Relaxed structures from a DFT study of interstitial H at the Frank partial of interstitial type in Si (Fd-3m)

They can include metastable forms and reference structures, such as a clean host or a free molecule. Learned potentials proposed many of the starting structures, and made any amorphous part.

The defect in the dipole's cell (HSi624, charge +1), relaxed in r2SCAN:
625
Lattice="20.0514 -20.3168 -0.0005 20.2121 20.3168 -0.0013 0 0 15.3992" pbc="T T T"
Si 25.357 -12.393 0.02
Si 18.648 -9.756 0.019
Si 14.115 -9.163 0.005
Si 20.897 -9.009 0.039
Si 14.132 -6.771 0.043
Si 25.558 6.788 0.041
Si 18.796 9.02 0.038
Si 25.577 9.181 0.003
Si 21.044 9.77 0.017
Si 14.335 12.398 0.019
Si 25.37 -10.05 0.058
Si 27.655 -9.523 0.101
Si 27.649 -7.142 0.116
Si 20.919 -6.658 0.078
Si 29.913 -6.563 0.126
Si 23.198 -5.973 0.098
Si 16.366 -5.898 0.067
Si 23.238 -3.596 0.137
Si 16.379 -3.518 0.117
Si 11.798 -2.812 0.121
Si 18.658 -2.738 0.127
Si 21.033 2.75 0.126
Si 27.892 2.827 0.116
Si 23.31 3.532 0.115
Si 16.449 3.604 0.139
Si 23.325 5.912 0.065
Si 16.492 5.98 0.099
Si 9.775 6.561 0.131
Si 18.771 6.669 0.078
Si 12.039 7.142 0.118
Si 12.036 9.524 0.1
Si 14.32 10.054 0.057
Si 29.928 -4.164 0.168
Si 25.527 -2.895 0.161
Si 18.708 -0.366 0.19
Si 20.984 0.378 0.188
Si 14.163 2.895 0.167
Si 9.757 4.164 0.176
Si 25.53 -0.472 0.267
Si 14.173 0.473 0.279
Si 11.913 -0.295 0.426
Si 27.798 0.305 0.399
H 30.746 0.97 0.466
Si 8.301 -1.339 1.472
Si 6.013 -1.136 1.597
Si 33.776 1.14 1.593
Si 19.75 -19.147 1.748
Si 35.836 -1.952 1.733
Si 33.721 -1.116 1.671
Si 5.956 1.125 1.655
Si 3.846 1.956 1.739
Si 37.816 1.983 1.731
Si 22.089 18.348 1.731
Si 19.942 19.159 1.748
Si 17.564 -15.992 1.838
Si 6.385 -4.768 1.841
Si 8.503 -3.635 1.84
Si 31.557 1.52 1.804
Si 22.131 16.007 1.834
Si 24.119 -16.061 1.869
Si 19.759 -15.201 1.855
Si 26.441 -13.252 1.944
Si 13.091 -13.171 1.876
Si 19.755 -12.87 1.899
Si 15.275 -12.215 1.892
Si 21.99 -12.143 1.92
Si 15.276 -9.861 1.928
Si 10.807 -9.572 1.894
Si 17.504 -9.012 1.948
Si 10.854 -7.193 1.889
Si 33.331 -4.738 1.899
Si 35.626 -4.253 1.867
Si 31.192 3.786 1.901
Si 6.363 4.74 1.898
Si 33.338 4.828 1.853
Si 28.835 7.214 1.892
Si 22.192 9.031 1.945
Si 28.885 9.595 1.891
Si 24.42 9.889 1.924
Si 17.705 12.153 1.918
Si 24.43 12.246 1.886
Si 19.939 12.882 1.896
Si 26.612 13.223 1.866
Si 13.249 13.253 1.944
Si 19.937 15.213 1.852
Si 28.738 -10.441 2.03
Si 22.01 -9.807 1.961
Si 24.286 -9.181 1.985
Si 30.997 -7.494 2.037
Si 24.306 -6.817 2.02
Si 17.518 -6.652 1.989
Si 26.588 -6.201 2.044
Si 12.976 -6.03 1.972
Si 19.78 -5.88 2.007
Si 12.965 -3.594 2.035
Si 19.81 -3.517 2.048
Si 15.226 -2.736 2.05
Si 24.465 2.748 2.046
Si 19.88 3.53 2.047
Si 26.724 3.61 2.033
Si 19.913 5.893 2.006
Si 26.715 6.049 1.969
Si 13.106 6.208 2.046
Si 22.174 6.669 1.986
Si 15.385 6.826 2.02
Si 8.693 7.496 2.041
Si 15.408 9.19 1.984
Si 17.683 9.817 1.96
Si 10.952 10.442 2.029
Si 26.624 -3.792 2.078
Si 28.905 -3.148 2.129
Si 22.099 -2.787 2.064
Si 22.129 -0.411 2.116
Si 17.569 0.422 2.122
Si 17.593 2.798 2.066
Si 10.791 3.156 2.136
Si 13.069 3.8 2.082
Si 15.303 -0.34 2.176
Si 24.4 0.352 2.166
Si 28.823 -0.702 2.406
Si 10.877 0.719 2.425
Si 8.827 -0.069 3.335
Si 30.849 0.054 3.413
Si 5.037 -1.927 3.544
Si 32.541 -1.593 3.599
Si 2.882 -1.159 3.646
Si 7.155 1.596 3.575
Si 34.686 1.949 3.569
Si 20.762 -18.342 3.678
Si 36.84 -1.146 3.659
Si 2.847 1.154 3.662
Si 36.834 1.167 3.654
Si 18.928 18.351 3.675
Si 20.833 -16 3.775
Si 23.05 -15.262 3.797
Si 16.476 -15.222 3.771
Si 16.434 -12.901 3.813
Si 23.079 -12.948 3.842
Si 18.647 -12.096 3.828
Si 11.953 -10.222 3.823
Si 9.705 -6.54 3.804
Si 5.182 -4.216 3.756
Si 9.726 -4.15 3.788
Si 32.246 -3.88 3.82
Si 7.445 3.881 3.819
Si 29.937 4.213 3.837
Si 34.52 4.238 3.766
Si 29.974 6.594 3.825
Si 32.121 7.733 3.806
Si 27.737 10.25 3.818
Si 21.05 12.11 3.825
Si 27.783 12.615 3.795
Si 23.262 12.919 3.807
Si 16.614 12.956 3.84
Si 23.226 15.241 3.765
Si 16.645 15.27 3.796
Si 18.861 16.009 3.773
Si 25.358 -12.392 3.87
Si 25.372 -10.048 3.907
Si 18.649 -9.755 3.869
Si 14.116 -9.159 3.857
Si 20.898 -9.008 3.889
Si 14.132 -6.768 3.894
Si 20.921 -6.657 3.928
Si 23.2 -5.97 3.948
Si 16.367 -5.897 3.918
Si 23.325 5.912 3.915
Si 16.492 5.98 3.948
Si 18.771 6.669 3.927
Si 25.558 6.788 3.891
Si 18.796 9.02 3.888
Si 25.578 9.181 3.852
Si 21.044 9.77 3.867
Si 14.32 10.054 3.907
Si 14.336 12.397 3.87
Si 27.656 -9.52 3.951
Si 27.652 -7.138 3.966
Si 29.915 -6.558 3.977
Si 29.934 -4.159 4.021
Si 23.242 -3.594 3.986
Si 16.38 -3.517 3.967
Si 25.529 -2.885 4.012
Si 11.797 -2.812 3.97
Si 18.658 -2.737 3.976
Si 18.711 -0.366 4.038
Si 20.988 0.378 4.035
Si 21.034 2.75 3.975
Si 27.888 2.837 3.971
Si 14.163 2.894 4.016
Si 23.311 3.532 3.965
Si 16.449 3.604 3.988
Si 9.757 4.164 4.026
Si 9.776 6.561 3.981
Si 12.039 7.142 3.968
Si 12.036 9.524 3.95
Si 25.521 -0.463 4.122
Si 14.173 0.473 4.128
Si 11.913 -0.295 4.275
Si 27.782 0.312 4.263
Si 8.3 -1.339 5.322
Si 6.013 -1.136 5.447
Si 31.392 1.363 5.361
Si 33.747 -1.113 5.519
Si 5.955 1.125 5.505
Si 33.68 1.147 5.453
Si 19.758 -19.149 5.602
Si 35.854 -1.949 5.591
Si 3.845 1.956 5.588
Si 37.828 1.983 5.59
Si 22.088 18.347 5.58
Si 19.941 19.157 5.597
Si 24.119 -16.061 5.719
Si 17.567 -15.993 5.69
Si 19.761 -15.201 5.706
Si 13.082 -13.201 5.723
Si 19.756 -12.87 5.749
Si 15.266 -12.227 5.741
Si 10.805 -9.568 5.747
Si 10.853 -7.19 5.74
Si 6.385 -4.768 5.691
Si 33.332 -4.735 5.748
Si 35.626 -4.248 5.718
Si 8.503 -3.635 5.69
Si 31.189 3.663 5.707
Si 6.363 4.74 5.747
Si 33.31 4.789 5.697
Si 28.88 9.607 5.749
Si 24.43 12.246 5.736
Si 19.939 12.882 5.746
Si 26.612 13.223 5.716
Si 19.937 15.213 5.703
Si 22.131 16.006 5.684
Si 26.442 -13.251 5.794
Si 21.99 -12.143 5.77
Si 15.272 -9.87 5.778
Si 22.01 -9.808 5.811
Si 24.285 -9.182 5.834
Si 17.501 -9.016 5.797
Si 17.517 -6.655 5.838
Si 12.975 -6.029 5.822
Si 26.712 6.053 5.822
Si 22.174 6.669 5.836
Si 28.825 7.233 5.756
Si 22.192 9.031 5.795
Si 15.408 9.189 5.834
Si 17.683 9.817 5.81
Si 24.42 9.889 5.774
Si 17.705 12.153 5.768
Si 13.251 13.256 5.793
Si 28.738 -10.44 5.879
Si 30.999 -7.493 5.886
Si 24.305 -6.818 5.869
Si 26.585 -6.202 5.894
Si 19.779 -5.881 5.856
Si 26.621 -3.794 5.927
Si 12.965 -3.593 5.886
Si 19.81 -3.518 5.897
Si 22.098 -2.787 5.913
Si 15.225 -2.735 5.899
Si 17.593 2.798 5.915
Si 24.463 2.75 5.898
Si 19.88 3.53 5.896
Si 26.72 3.615 5.887
Si 13.069 3.8 5.932
Si 19.912 5.893 5.855
Si 13.106 6.207 5.896
Si 15.386 6.826 5.87
Si 8.694 7.497 5.89
Si 10.953 10.444 5.878
Si 28.899 -3.15 5.979
Si 22.123 -0.411 5.968
Si 15.303 -0.34 6.025
Si 17.569 0.422 5.97
Si 24.389 0.354 6.018
Si 10.791 3.156 5.986
Si 28.814 -0.709 6.267
Si 10.877 0.718 6.275
Si 8.827 -0.069 7.184
Si 30.859 0.072 7.199
Si 5.035 -1.928 7.394
Si 32.536 -1.589 7.43
Si 7.155 1.596 7.425
Si 34.662 1.942 7.396
Si 20.766 -18.342 7.532
Si 2.88 -1.16 7.496
Si 36.852 -1.144 7.514
Si 2.851 1.153 7.514
Si 36.815 1.169 7.498
Si 18.936 18.352 7.529
Si 20.835 -16 7.626
Si 23.05 -15.262 7.647
Si 16.469 -15.226 7.62
Si 5.182 -4.217 7.607
Si 9.726 -4.148 7.639
Si 34.513 4.231 7.61
Si 32.12 7.724 7.65
Si 27.781 12.62 7.649
Si 23.227 15.241 7.615
Si 16.645 15.27 7.646
Si 18.861 16.01 7.623
Si 16.432 -12.904 7.661
Si 23.079 -12.948 7.691
Si 25.358 -12.392 7.719
Si 18.645 -12.097 7.677
Si 11.953 -10.229 7.67
Si 18.648 -9.757 7.719
Si 14.114 -9.163 7.705
Si 20.896 -9.009 7.738
Si 14.131 -6.771 7.743
Si 9.705 -6.538 7.655
Si 32.246 -3.876 7.667
Si 7.445 3.881 7.669
Si 29.96 4.174 7.651
Si 29.985 6.565 7.659
Si 25.555 6.791 7.743
Si 18.796 9.019 7.737
Si 25.576 9.183 7.704
Si 21.044 9.77 7.717
Si 27.733 10.257 7.674
Si 21.05 12.11 7.675
Si 14.336 12.398 7.718
Si 23.262 12.919 7.657
Si 16.615 12.956 7.689
Si 25.371 -10.049 7.757
Si 27.656 -9.521 7.8
Si 27.651 -7.139 7.814
Si 20.919 -6.659 7.777
Si 29.915 -6.559 7.825
Si 23.198 -5.971 7.797
Si 16.366 -5.898 7.767
Si 23.239 -3.596 7.835
Si 16.379 -3.518 7.817
Si 11.798 -2.811 7.821
Si 18.656 -2.738 7.825
Si 21.031 2.75 7.825
Si 27.891 2.829 7.818
Si 23.308 3.533 7.815
Si 16.45 3.604 7.838
Si 23.323 5.913 7.766
Si 16.493 5.98 7.798
Si 9.776 6.561 7.83
Si 18.771 6.669 7.777
Si 12.04 7.142 7.817
Si 12.036 9.524 7.799
Si 14.32 10.054 7.757
Si 29.934 -4.162 7.867
Si 25.524 -2.887 7.86
Si 18.705 -0.366 7.887
Si 20.979 0.378 7.884
Si 14.164 2.895 7.866
Si 9.757 4.164 7.876
Si 25.513 -0.465 7.97
Si 14.175 0.473 7.978
Si 11.914 -0.295 8.125
Si 27.77 0.31 8.111
Si 8.3 -1.339 9.172
Si 31.394 1.359 9.161
Si 6.012 -1.136 9.297
Si 33.68 1.146 9.295
Si 19.753 -19.148 9.45
Si 35.85 -1.95 9.437
Si 33.743 -1.115 9.353
Si 5.956 1.126 9.356
Si 3.848 1.956 9.439
Si 37.819 1.981 9.431
Si 22.09 18.348 9.432
Si 17.564 -15.994 9.538
Si 6.385 -4.766 9.543
Si 8.503 -3.634 9.541
Si 31.189 3.652 9.547
Si 33.306 4.785 9.542
Si 22.131 16.007 9.534
Si 19.943 19.158 9.45
Si 24.119 -16.061 9.569
Si 19.758 -15.202 9.555
Si 26.442 -13.252 9.643
Si 13.08 -13.205 9.57
Si 19.754 -12.871 9.598
Si 15.263 -12.23 9.589
Si 21.989 -12.144 9.619
Si 15.271 -9.872 9.626
Si 10.806 -9.572 9.593
Si 17.499 -9.018 9.647
Si 10.854 -7.193 9.589
Si 33.33 -4.735 9.594
Si 35.625 -4.249 9.567
Si 6.363 4.739 9.597
Si 28.834 7.215 9.592
Si 22.192 9.031 9.646
Si 28.884 9.595 9.594
Si 24.419 9.889 9.626
Si 17.705 12.153 9.617
Si 24.429 12.247 9.587
Si 19.939 12.882 9.596
Si 26.611 13.225 9.57
Si 13.25 13.256 9.642
Si 19.938 15.213 9.552
Si 28.738 -10.442 9.728
Si 22.008 -9.809 9.66
Si 24.283 -9.184 9.683
Si 30.999 -7.497 9.733
Si 24.303 -6.821 9.718
Si 17.515 -6.656 9.688
Si 26.583 -6.205 9.742
Si 12.975 -6.03 9.671
Si 19.777 -5.883 9.705
Si 12.965 -3.594 9.735
Si 19.807 -3.52 9.746
Si 15.226 -2.736 9.749
Si 24.46 2.748 9.746
Si 19.88 3.53 9.747
Si 26.719 3.611 9.73
Si 19.912 5.893 9.706
Si 26.714 6.049 9.67
Si 13.106 6.208 9.745
Si 22.174 6.669 9.687
Si 15.386 6.826 9.72
Si 8.693 7.496 9.74
Si 15.408 9.189 9.683
Si 17.683 9.817 9.659
Si 10.953 10.441 9.727
Si 26.616 -3.798 9.774
Si 28.895 -3.156 9.822
Si 22.093 -2.789 9.762
Si 22.112 -0.413 9.815
Si 17.569 0.422 9.822
Si 17.593 2.798 9.766
Si 10.791 3.157 9.835
Si 13.069 3.8 9.782
Si 15.303 -0.34 9.876
Si 24.373 0.352 9.86
Si 28.807 -0.716 10.102
Si 10.878 0.719 10.125
Si 8.827 -0.069 11.034
Si 30.862 0.068 11.001
Si 5.036 -1.926 11.245
Si 34.664 1.944 11.237
Si 32.535 -1.593 11.266
Si 2.882 -1.159 11.348
Si 36.816 1.17 11.345
Si 7.156 1.596 11.275
Si 20.763 -18.342 11.379
Si 36.844 -1.143 11.361
Si 2.849 1.154 11.363
Si 18.93 18.352 11.38
Si 20.833 -16 11.475
Si 23.049 -15.263 11.497
Si 16.469 -15.225 11.468
Si 16.431 -12.904 11.509
Si 23.078 -12.95 11.541
Si 18.643 -12.098 11.527
Si 11.953 -10.229 11.518
Si 9.705 -6.54 11.504
Si 5.181 -4.215 11.457
Si 9.726 -4.15 11.488
Si 32.242 -3.879 11.515
Si 7.445 3.882 11.519
Si 29.959 4.168 11.493
Si 34.513 4.232 11.455
Si 29.986 6.56 11.505
Si 32.12 7.723 11.496
Si 27.738 10.247 11.521
Si 21.05 12.111 11.525
Si 27.784 12.613 11.498
Si 23.262 12.92 11.508
Si 16.614 12.956 11.539
Si 23.226 15.241 11.465
Si 16.646 15.269 11.493
Si 18.861 16.01 11.473
Si 25.357 -12.394 11.569
Si 25.369 -10.051 11.606
Si 18.646 -9.758 11.568
Si 27.654 -9.525 11.649
Si 14.114 -9.163 11.554
Si 20.895 -9.011 11.588
Si 14.131 -6.771 11.593
Si 20.916 -6.661 11.627
Si 23.194 -5.975 11.646
Si 16.366 -5.899 11.617
Si 23.325 5.912 11.616
Si 16.492 5.98 11.648
Si 18.771 6.669 11.627
Si 25.558 6.788 11.592
Si 18.796 9.02 11.588
Si 25.578 9.181 11.553
Si 12.036 9.524 11.649
Si 21.044 9.77 11.567
Si 14.32 10.054 11.606
Si 14.336 12.397 11.566
Si 27.648 -7.144 11.662
Si 29.914 -6.568 11.672
Si 29.929 -4.173 11.707
Si 23.232 -3.6 11.683
Si 16.379 -3.518 11.667
Si 25.517 -2.895 11.706
Si 11.798 -2.812 11.67
Si 18.657 -2.739 11.676
Si 18.708 -0.366 11.74
Si 20.984 0.378 11.738
Si 21.033 2.75 11.676
Si 27.886 2.827 11.664
Si 14.163 2.894 11.716
Si 23.31 3.532 11.666
Si 16.449 3.604 11.688
Si 9.757 4.164 11.726
Si 9.776 6.561 11.68
Si 12.039 7.142 11.667
Si 25.49 -0.472 11.807
Si 14.174 0.473 11.828
Si 27.737 0.304 11.926
Si 11.914 -0.295 11.975
Si 31.402 1.382 12.945
Si 8.302 -1.339 13.022
Si 6.014 -1.136 13.147
Si 33.683 1.148 13.134
Si 33.738 -1.114 13.194
Si 5.956 1.126 13.205
Si 19.754 -19.148 13.299
Si 35.847 -1.951 13.288
Si 3.846 1.956 13.288
Si 37.821 1.982 13.279
Si 22.088 18.348 13.282
Si 19.941 19.158 13.3
Si 24.119 -16.061 13.419
Si 17.562 -15.993 13.387
Si 19.757 -15.203 13.405
Si 13.079 -13.201 13.417
Si 19.753 -12.872 13.447
Si 15.264 -12.228 13.438
Si 10.807 -9.573 13.443
Si 10.854 -7.194 13.438
Si 6.386 -4.767 13.391
Si 33.333 -4.739 13.438
Si 35.626 -4.251 13.415
Si 8.503 -3.634 13.39
Si 31.187 3.662 13.399
Si 6.363 4.74 13.447
Si 33.309 4.79 13.387
Si 28.839 7.207 13.443
Si 28.887 9.59 13.445
Si 24.43 12.246 13.436
Si 19.938 12.883 13.446
Si 26.612 13.224 13.417
Si 19.937 15.214 13.402
Si 22.131 16.007 13.385
Si 26.441 -13.252 13.493
Si 21.987 -12.147 13.469
Si 15.271 -9.871 13.476
Si 22.005 -9.813 13.51
Si 24.279 -9.191 13.533
Si 17.5 -9.017 13.496
Si 17.516 -6.656 13.538
Si 12.975 -6.031 13.521
Si 26.716 6.048 13.52
Si 22.174 6.669 13.536
Si 22.192 9.031 13.495
Si 15.408 9.19 13.534
Si 17.683 9.817 13.509
Si 24.42 9.889 13.474
Si 17.705 12.152 13.467
Si 13.25 13.252 13.491
Si 28.738 -10.441 13.578
Si 30.998 -7.495 13.584
Si 24.294 -6.83 13.568
Si 26.573 -6.223 13.591
Si 19.778 -5.882 13.556
Si 26.593 -3.824 13.622
Si 12.965 -3.594 13.585
Si 19.809 -3.519 13.597
Si 22.097 -2.789 13.613
Si 15.225 -2.736 13.599
Si 24.465 2.748 13.598
Si 17.592 2.798 13.616
Si 19.88 3.53 13.597
Si 26.724 3.611 13.58
Si 13.069 3.8 13.632
Si 19.912 5.893 13.556
Si 13.106 6.208 13.596
Si 15.386 6.826 13.57
Si 8.693 7.496 13.59
Si 10.953 10.442 13.578
Si 28.867 -3.205 13.663
Si 22.124 -0.413 13.671
Si 15.302 -0.34 13.726
Si 17.568 0.422 13.672
Si 24.392 0.351 13.719
Si 10.791 3.157 13.685
Si 28.715 -0.777 13.89
Si 10.878 0.719 13.975
Si 30.826 -0.112 14.585
Si 8.827 -0.069 14.884
Si 5.037 -1.927 15.094
Si 32.554 -1.615 15.126
Si 7.155 1.596 15.125
Si 34.664 1.965 15.067
Si 20.763 -18.342 15.229
Si 2.882 -1.159 15.196
Si 36.84 -1.142 15.212
Si 2.848 1.154 15.213
Si 36.813 1.173 15.19
Si 18.928 18.354 15.229
Si 20.833 -16 15.325
Si 23.05 -15.262 15.347
Si 16.472 -15.221 15.319
Si 5.182 -4.216 15.306
Si 9.726 -4.15 15.338
Si 34.51 4.249 15.306
Si 32.123 7.722 15.348
Si 27.783 12.614 15.345
Si 23.226 15.241 15.315
Si 16.645 15.269 15.344
Si 18.86 16.011 15.323
Si 16.432 -12.9 15.36
Si 23.078 -12.949 15.391
Si 18.646 -12.096 15.376
Si 11.953 -10.229 15.368
Si 9.705 -6.54 15.353
Si 32.244 -3.899 15.364
Si 7.445 3.881 15.369
Si 29.965 4.151 15.352
Si 29.989 6.552 15.361
Si 27.737 10.25 15.367
Si 21.05 12.11 15.374
Si 23.262 12.919 15.357
Si 16.614 12.955 15.389
